Relaxed surfaces of BaPtSi3 (I4mm)

Miller indices refer to the conventional cell with roughly a = 4.4 Å, c = 10.1 Å. A slab's termination, or an adsorbate's site, needn't be the most stable one. Unless it was free, the lattice is the bulk crystal's, which may come from another functional.

A (110) slab with Ba2Si6 beyond the crystal's formula (Ba5Pt3Si15), relaxed in r2SCAN:
23
Lattice="5.932 0 0 -2.6326 5.3158 0 0 0 28.313" pbc="T T F"
Ba -2.554 5.267 7.672
Si 2.892 1.887 8.039
Si 0.733 3.227 8.011
Si -1.186 2.59 9.493
Si 0.452 5.229 9.493
Si 5.075 0.532 10.906
Pt -1.333 4.509 10.976
Ba 1.713 2.619 11.107
Si -1.23 2.625 12.576
Si 0.401 5.253 12.576
Pt 2.986 1.828 14.156
Si 0.745 3.219 14.156
Ba -2.608 5.3 14.156
Si -1.23 2.625 15.737
Si 0.401 5.253 15.737
Ba 1.713 2.619 17.206
Pt -1.333 4.509 17.337
Si 5.075 0.532 17.407
Si -1.186 2.59 18.82
Si 0.452 5.229 18.82
Si 2.892 1.887 20.274
Si 0.733 3.227 20.302
Ba -2.554 5.267 20.641

A (110) slab with Ba2Si4 beyond the crystal's formula (Ba8Pt6Si22), relaxed in r2SCAN:
36
Lattice="6.2565 0 0 0 10.0802 0 0 0 25.1847" pbc="T T F"
Ba 3.128 4.97 7.668
Ba 0 9.982 7.697
Si 3.128 1.06 8.034
Si 0 6.153 8.02
Si 3.128 8.611 8.009
Pt 0 3.755 8.307
Si 1.565 2.347 9.437
Si 4.691 2.347 9.437
Si 1.52 7.437 9.442
Si 4.737 7.437 9.442
Si 0 0.987 10.941
Si 3.128 6.072 10.916
Pt 3.128 3.459 10.967
Pt 0 8.526 10.997
Ba 0 4.967 11.146
Ba 3.128 9.99 11.093
Si 1.564 2.387 12.592
Si 4.692 2.387 12.592
Si 1.564 7.453 12.592
Si 4.692 7.453 12.592
Ba 3.128 4.967 14.039
Ba 0 9.99 14.092
Si 3.128 0.987 14.243
Pt 0 3.459 14.217
Pt 3.128 8.526 14.188
Si 0 6.072 14.269
Si 1.563 2.347 15.748
Si 4.694 2.347 15.748
Si 1.608 7.437 15.742
Si 4.648 7.437 15.742
Pt 3.128 3.755 16.878
Si 0 1.06 17.151
Si 3.128 6.153 17.164
Si 0 8.611 17.176
Ba 0 4.97 17.517
Ba 3.128 9.982 17.488

A (110) slab with Ba2Si2 beyond the crystal's formula (Ba6Pt4Si14), relaxed in r2SCAN:
24
Lattice="5.932 0 0 -2.6326 5.3158 0 0 0 31.4412" pbc="T T F"
Ba -2.404 5.174 8.079
Si 3.196 0.223 9.668
Si 4.518 2.353 9.668
Ba 1.591 2.695 11.036
Pt -1.312 4.496 11.036
Si 5.127 0.5 11.101
Si -1.255 2.601 12.589
Si 0.411 5.286 12.589
Pt 2.945 1.854 14.125
Si 0.75 3.216 14.101
Ba -2.621 5.309 14.2
Si -1.269 2.628 15.721
Si 0.381 5.286 15.721
Ba 1.661 2.651 17.241
Si 5.032 0.558 17.34
Pt -1.338 4.512 17.316
Si -1.238 2.628 18.852
Si 0.395 5.259 18.852
Si 0.845 3.157 20.341
Ba 5.873 0.037 20.405
Pt 2.97 1.838 20.405
Si -1.086 2.881 21.773
Si 0.236 5.011 21.773
Ba 1.878 2.516 23.363

A (110) slab with BaPtSi beyond the crystal's formula (Ba5Pt5Si13), relaxed in r2SCAN:
23
Lattice="5.932 0 0 -2.6326 5.3158 0 0 0 28.313" pbc="T T F"
Ba -2.591 5.29 7.69
Si 0.747 3.218 8.039
Pt 2.77 1.963 8.26
Si -1.173 2.619 9.422
Si 0.432 5.205 9.422
Si 5.105 0.514 10.919
Pt -1.297 4.487 10.995
Ba 1.723 2.612 11.119
Si -1.211 2.61 12.59
Si 0.423 5.243 12.59
Pt 3.006 1.816 14.156
Si 0.772 3.202 14.156
Ba -2.586 5.287 14.156
Si -1.211 2.61 15.723
Si 0.423 5.243 15.723
Ba 1.723 2.612 17.194
Pt -1.297 4.487 17.318
Si 5.105 0.514 17.394
Si -1.173 2.619 18.891
Si 0.432 5.205 18.891
Pt 2.77 1.963 20.053
Si 0.747 3.218 20.274
Ba -2.591 5.29 20.623

A (110) slab with Ba4Si6 beyond the crystal's formula (Ba10Pt6Si24), relaxed in r2SCAN:
40
Lattice="6.2565 0 0 0 10.0802 0 0 0 28.313" pbc="T T F"
Si 0 6.388 7.901
Ba 3.128 4.917 7.977
Ba 0 9.976 7.951
Si 1.465 7.443 9.444
Si 4.791 7.443 9.444
Si 1.264 2.436 9.727
Si 4.992 2.436 9.727
Ba 3.128 10 10.936
Pt 3.128 3.481 11.027
Si 3.128 6.098 10.989
Si 0 0.917 11.113
Ba 0 5.049 11.131
Pt 0 8.531 11.059
Si 1.576 2.393 12.58
Si 4.681 2.393 12.58
Si 1.58 7.469 12.613
Si 4.677 7.469 12.613
Si 3.128 0.985 14.156
Pt 0 3.429 14.156
Ba 3.128 4.984 14.156
Si 0 6.098 14.156
Pt 3.128 8.543 14.156
Ba 0 10.03 14.156
Si 1.576 2.393 15.733
Si 4.681 2.393 15.733
Si 1.58 7.469 15.7
Si 4.677 7.469 15.7
Si 0 0.917 17.2
Ba 0 5.049 17.182
Pt 3.128 3.481 17.286
Si 3.128 6.098 17.324
Pt 0 8.531 17.254
Ba 3.128 10 17.377
Si 1.264 2.436 18.586
Si 4.992 2.436 18.586
Si 1.465 7.443 18.869
Si 4.791 7.443 18.869
Ba 3.128 4.917 20.336
Si 0 6.388 20.412
Ba 0 9.976 20.362

A (110) slab with Ba2 beyond the crystal's formula (Ba10Pt8Si24), relaxed in r2SCAN:
42
Lattice="6.2565 0 0 0 10.0802 0 0 0 28.313" pbc="T T F"
Ba 3.128 4.943 7.849
Ba 0 10.03 7.932
Si 0 6.097 8.071
Pt 0 3.752 8.218
Si 1.481 7.386 9.475
Si 4.775 7.386 9.475
Si 1.391 2.438 9.615
Si 4.866 2.438 9.615
Si 3.128 6.047 10.925
Ba 3.128 9.991 10.942
Si 0 0.99 11.038
Pt 3.128 3.461 11.003
Pt 0 8.533 11.023
Ba 0 5.019 11.216
Si 1.596 2.391 12.597
Si 4.661 2.391 12.597
Si 1.575 7.492 12.599
Si 4.681 7.492 12.599
Si 3.128 0.982 14.156
Pt 0 3.427 14.156
Ba 3.128 5.014 14.156
Si 0 6.143 14.156
Pt 3.128 8.549 14.156
Ba 0 10.048 14.156
Si 1.596 2.391 15.716
Si 4.661 2.391 15.716
Si 1.575 7.492 15.714
Si 4.681 7.492 15.714
Ba 0 5.019 17.097
Si 0 0.99 17.275
Pt 3.128 3.461 17.31
Pt 0 8.533 17.29
Si 3.128 6.047 17.388
Ba 3.128 9.991 17.371
Si 1.391 2.438 18.698
Si 4.866 2.438 18.698
Si 1.481 7.386 18.838
Si 4.775 7.386 18.838
Pt 0 3.752 20.095
Si 0 6.097 20.242
Ba 0 10.03 20.381
Ba 3.128 4.943 20.464
